Relaxed structures: C2/m Nb2Se(001) on R-3m RbSmS2(0001)

5 cells of Nb2Se(001) on 8 of RbSmS2(0001), with [150] along [1-540]; the film is strained by +2.4% and −3.4% in the plane and +0.5% along its normal. The learned potential PET-MAD placed the film on the substrate, for up to three pairs of terminations. DFT then relaxed up to 6 Å on each side of the interface, with the rest of the substrate held and the rest of the film rigid, and the same atoms of each slab alone.

The interface (80 Nb, 24 Rb, 48 S, 40 Se and 24 Sm atoms), relaxed in r2SCAN+rVV10:
216
Lattice="-10.3457 3.5839 0 -2.0691 -10.7516 0 0 0 56" pbc="T T F"
Rb -8.308 -7.187 7.589
Rb -10.377 -3.603 7.589
Rb -2.101 -3.603 7.589
Rb -4.17 -0.019 7.589
S -6.225 -8.371 9.608
S -2.061 -8.356 9.645
S -8.295 -4.787 9.608
S -4.13 -4.772 9.645
S -10.364 -1.204 9.608
S -6.199 -1.188 9.645
S -2.087 -1.204 9.608
S -8.268 2.396 9.645
Sm -4.125 -9.551 11.029
Sm -6.194 -5.967 11.029
Sm -8.263 -2.383 11.029
Sm -10.332 1.201 11.029
Sm -10.372 -5.986 11.083
Sm -2.095 -5.986 11.083
Sm -4.164 -2.402 11.083
Sm -6.234 1.182 11.083
S -8.263 -7.157 12.506
S -4.157 -7.176 12.502
S -10.332 -3.573 12.506
S -6.226 -3.592 12.502
S -2.055 -3.573 12.506
S -8.295 -0.008 12.502
S -4.125 0.01 12.506
S -0.019 -0.008 12.502
Rb -6.207 -8.362 14.799
Rb -2.069 -8.362 14.799
Rb -8.277 -4.779 14.799
Rb -4.138 -4.778 14.799
Rb -10.346 -1.195 14.799
Rb -6.207 -1.195 14.799
Rb -2.069 -1.195 14.799
Rb -8.277 2.389 14.799
S -4.138 -9.557 17.11
S -10.346 -5.973 17.11
S -6.207 -5.973 17.11
S -2.069 -5.973 17.11
S -8.277 -2.389 17.11
S -4.138 -2.389 17.11
S -10.346 1.195 17.11
S -6.207 1.195 17.11
Sm -8.277 -7.168 18.615
Sm -4.138 -7.168 18.615
Sm -10.346 -3.584 18.615
Sm -6.207 -3.584 18.615
Sm -2.069 -3.584 18.615
Sm -8.277 0 18.615
Sm -4.138 0 18.615
Sm 0 0 18.615
S -6.207 -8.362 20.121
S -2.069 -8.362 20.121
S -8.277 -4.779 20.121
S -4.138 -4.778 20.121
S -10.346 -1.195 20.121
S -6.207 -1.195 20.121
S -2.069 -1.195 20.121
S -8.277 2.389 20.121
Rb -4.138 -9.557 22.432
Rb -10.346 -5.973 22.432
Rb -6.207 -5.973 22.432
Rb -2.069 -5.973 22.432
Rb -8.277 -2.389 22.432
Rb -4.138 -2.389 22.432
Rb -10.346 1.195 22.432
Rb -6.207 1.195 22.432
S -12.39 -7.161 24.726
S -8.275 -7.166 24.732
S -4.116 -7.169 24.706
S -10.338 -3.581 24.725
S -6.196 -3.569 24.7
S -2.05 -3.573 24.71
S -8.263 0.022 24.72
S -4.127 0.009 24.718
Sm -6.174 -8.345 26.217
Sm -8.244 -4.758 26.215
Sm -4.141 -4.782 26.211
Sm -10.315 -1.173 26.218
Sm -6.216 -1.191 26.233
Sm -2.037 -1.177 26.218
Sm -2.073 -8.371 26.253
Sm -8.286 2.386 26.275
S -4.128 -9.548 27.74
S -10.322 -5.958 27.724
S -2.062 -5.965 27.684
S -6.168 -5.949 27.711
S -8.251 -2.376 27.726
S -4.133 -2.388 27.669
S -6.186 1.205 27.713
S -10.35 1.192 27.754
Rb -8.187 -7.129 29.704
Rb -2.159 -3.616 29.705
Rb -10.342 -3.53 29.699
Rb -4.139 -0.057 29.7
Se -2.858 -5.785 32.321
Se -4.521 -2.896 32.307
Se -9.921 -7.929 32.377
Se -11.561 -5.075 32.366
Se -6.194 -0.026 32.35
Nb -3.77 -8.213 32.519
Nb -5.422 -5.338 32.515
Nb -7.082 -2.47 32.517
Nb -8.745 0.393 32.525
Nb -10.401 3.256 32.526
Se -6.4 -7.823 32.702
Se -8.065 -4.946 32.681
Se -9.719 -2.072 32.735
Se -1.024 -2.795 32.761
Se -2.674 0.063 32.751
Nb -1.332 -6.799 34.385
Nb -10.022 -6.082 34.395
Nb -2.989 -3.932 34.374
Nb -4.644 -1.064 34.38
Nb -6.298 1.805 34.392
Nb -2.702 -9.501 34.615
Nb -4.35 -6.63 34.603
Nb -6.001 -3.761 34.601
Nb -7.664 -0.899 34.611
Nb -9.325 1.966 34.617
Nb -5.525 -9.209 34.783
Nb -7.173 -6.345 34.763
Nb -8.822 -3.492 34.772
Nb -1.801 -1.335 34.8
Nb -10.486 -0.624 34.795
Nb -9.346 -7.598 36.714
Nb -2.314 -5.45 36.712
Nb -11.002 -4.732 36.713
Nb -3.97 -2.583 36.712
Nb -5.623 0.286 36.713
Nb -3.452 -8.03 36.908
Nb -5.107 -5.163 36.908
Nb -6.762 -2.296 36.908
Nb -8.418 0.571 36.908
Nb -10.073 3.438 36.908
Nb -6.44 -7.812 37.135
Nb -8.096 -4.945 37.135
Nb -1.061 -2.795 37.135
Nb -9.751 -2.078 37.135
Nb -2.716 0.073 37.135
Se -1.445 -6.857 38.735
Se -10.136 -6.14 38.735
Se -3.101 -3.99 38.735
Se -4.756 -1.123 38.735
Se -6.411 1.744 38.735
Se -4.982 -8.913 39.126
Se -6.637 -6.046 39.126
Se -8.292 -3.179 39.126
Se -1.257 -1.028 39.126
Se -9.948 -0.312 39.126
Nb -2.384 -9.322 39.292
Nb -4.04 -6.454 39.292
Nb -5.695 -3.587 39.292
Nb -7.35 -0.72 39.292
Nb -9.006 2.147 39.292
Nb -4.17 -8.408 41.582
Nb -5.825 -5.541 41.582
Nb -7.48 -2.674 41.582
Nb -0.445 -0.524 41.582
Nb -9.136 0.193 41.582
Se -3.231 -5.95 41.746
Se -11.921 -5.233 41.746
Se -4.886 -3.083 41.746
Se -6.541 -0.216 41.746
Se -8.197 2.651 41.746
Se -6.768 -8.005 42.139
Se -8.423 -5.138 42.139
Se -1.388 -2.988 42.139
Se -10.079 -2.271 42.139
Se -3.044 -0.121 42.139
Nb -1.781 -7.049 43.734
Nb -10.471 -6.332 43.734
Nb -3.436 -4.182 43.734
Nb -5.091 -1.315 43.734
Nb -6.747 1.552 43.734
Nb -3.109 -9.699 43.965
Nb -4.764 -6.832 43.965
Nb -6.42 -3.965 43.965
Nb -8.075 -1.098 43.965
Nb -9.73 1.769 43.965
Nb -5.907 -9.404 44.159
Nb -7.562 -6.537 44.159
Nb -9.218 -3.67 44.159
Nb -2.183 -1.52 44.159
Nb -10.873 -0.803 44.159
Nb -9.663 -7.759 46.094
Nb -2.628 -5.609 46.094
Nb -11.318 -4.892 46.094
Nb -4.283 -2.741 46.094
Nb -5.939 0.126 46.094
Nb -3.845 -8.218 46.226
Nb -5.5 -5.351 46.226
Nb -7.156 -2.484 46.226
Nb -0.121 -0.334 46.226
Nb -8.811 0.383 46.226
Nb -6.816 -8.026 46.502
Nb -8.472 -5.159 46.502
Nb -1.437 -3.009 46.502
Nb -10.127 -2.292 46.502
Nb -3.092 -0.142 46.502
Se -1.709 -6.991 48.197
Se -10.399 -6.275 48.197
Se -3.364 -4.124 48.197
Se -5.019 -1.257 48.197
Se -6.675 1.61 48.197
Nb -2.673 -9.458 48.296
Nb -4.328 -6.591 48.296
Nb -5.983 -3.724 48.296
Nb -7.639 -0.857 48.296
Nb -9.294 2.01 48.296
Se -5.259 -9.04 48.518
Se -6.915 -6.173 48.518
Se -8.57 -3.305 48.518
Se -1.535 -1.155 48.518
Se -10.225 -0.438 48.518

The strained slab of C2/m Nb2Se(001) alone (80 Nb and 40 Se atoms), relaxed in r2SCAN+rVV10:
120
Lattice="-10.3457 3.5839 0 -2.0691 -10.7516 0 0 0 30.24" pbc="T T F"
Se -9.791 -7.859 7.014
Se -2.756 -5.709 7.014
Se -11.446 -4.993 7.015
Se -4.412 -2.842 7.014
Se -6.067 0.025 7.014
Nb -3.665 -8.146 7.242
Nb -5.32 -5.279 7.242
Nb -6.975 -2.412 7.243
Nb -8.631 0.455 7.242
Nb -10.286 3.322 7.243
Se -6.303 -7.757 7.382
Se -7.958 -4.89 7.382
Se -0.923 -2.739 7.382
Se -9.613 -2.023 7.382
Se -2.578 0.127 7.381
Nb -9.905 -6.014 9.054
Nb -2.87 -3.863 9.054
Nb -11.56 -3.147 9.054
Nb -4.525 -0.996 9.054
Nb -6.181 1.871 9.054
Nb -2.579 -9.431 9.308
Nb -4.234 -6.564 9.308
Nb -5.889 -3.697 9.308
Nb -7.545 -0.83 9.308
Nb -9.2 2.037 9.308
Nb -5.405 -9.152 9.452
Nb -7.061 -6.285 9.452
Nb -8.716 -3.418 9.452
Nb -1.681 -1.268 9.452
Nb -10.371 -0.551 9.452
Nb -9.222 -7.527 11.396
Nb -2.187 -5.377 11.396
Nb -10.877 -4.66 11.396
Nb -3.842 -2.51 11.396
Nb -5.498 0.358 11.396
Nb -3.327 -7.958 11.591
Nb -12.017 -7.241 11.591
Nb -4.982 -5.091 11.591
Nb -6.638 -2.224 11.591
Nb -8.293 0.643 11.591
Nb -6.316 -7.74 11.817
Nb -7.971 -4.873 11.817
Nb -0.936 -2.723 11.817
Nb -9.626 -2.006 11.817
Nb -2.591 0.144 11.817
Se -1.321 -6.785 13.418
Se -10.011 -6.068 13.418
Se -2.976 -3.918 13.418
Se -4.631 -1.051 13.418
Se -6.287 1.816 13.418
Se -4.857 -8.841 13.809
Se -6.513 -5.974 13.809
Se -8.168 -3.107 13.809
Se -1.133 -0.957 13.809
Se -9.823 -0.24 13.809
Nb -2.26 -9.25 13.975
Nb -3.915 -6.383 13.975
Nb -5.571 -3.516 13.975
Nb -7.226 -0.649 13.975
Nb -8.881 2.218 13.975
Nb -4.045 -8.337 16.265
Nb -5.701 -5.469 16.265
Nb -7.356 -2.603 16.265
Nb -0.321 -0.452 16.265
Nb -9.011 0.265 16.265
Se -3.106 -5.878 16.429
Se -11.796 -5.161 16.429
Se -4.761 -3.011 16.429
Se -6.417 -0.144 16.429
Se -8.072 2.723 16.429
Se -6.643 -7.933 16.822
Se -8.299 -5.066 16.822
Se -1.264 -2.916 16.822
Se -9.954 -2.199 16.822
Se -2.919 -0.049 16.822
Nb -1.656 -6.978 18.417
Nb -10.347 -6.261 18.417
Nb -3.312 -4.11 18.417
Nb -4.967 -1.243 18.417
Nb -6.622 1.624 18.417
Nb -2.984 -9.628 18.648
Nb -4.64 -6.76 18.648
Nb -6.295 -3.893 18.648
Nb -7.95 -1.026 18.648
Nb -9.606 1.841 18.648
Nb -5.782 -9.332 18.842
Nb -7.438 -6.465 18.842
Nb -9.093 -3.598 18.842
Nb -2.058 -1.448 18.842
Nb -10.748 -0.731 18.842
Nb -9.539 -7.687 20.777
Nb -2.503 -5.537 20.777
Nb -11.194 -4.82 20.777
Nb -4.159 -2.67 20.777
Nb -5.814 0.197 20.777
Nb -3.721 -8.147 20.909
Nb -5.376 -5.28 20.909
Nb -7.031 -2.413 20.909
Nb -8.687 0.454 20.909
Nb -10.342 3.322 20.909
Nb -6.692 -7.955 21.185
Nb -8.347 -5.087 21.185
Nb -1.312 -2.937 21.185
Nb -10.002 -2.22 21.185
Nb -2.967 -0.07 21.185
Se -1.584 -6.92 22.88
Se -10.274 -6.203 22.88
Se -3.239 -4.053 22.88
Se -4.895 -1.185 22.88
Se -6.55 1.682 22.88
Nb -2.548 -9.386 22.979
Nb -4.203 -6.519 22.979
Nb -5.859 -3.652 22.979
Nb -7.514 -0.785 22.979
Nb -9.169 2.082 22.979
Se -5.135 -8.968 23.201
Se -6.79 -6.101 23.201
Se -8.445 -3.234 23.201
Se -1.41 -1.083 23.201
Se -10.101 -0.367 23.201
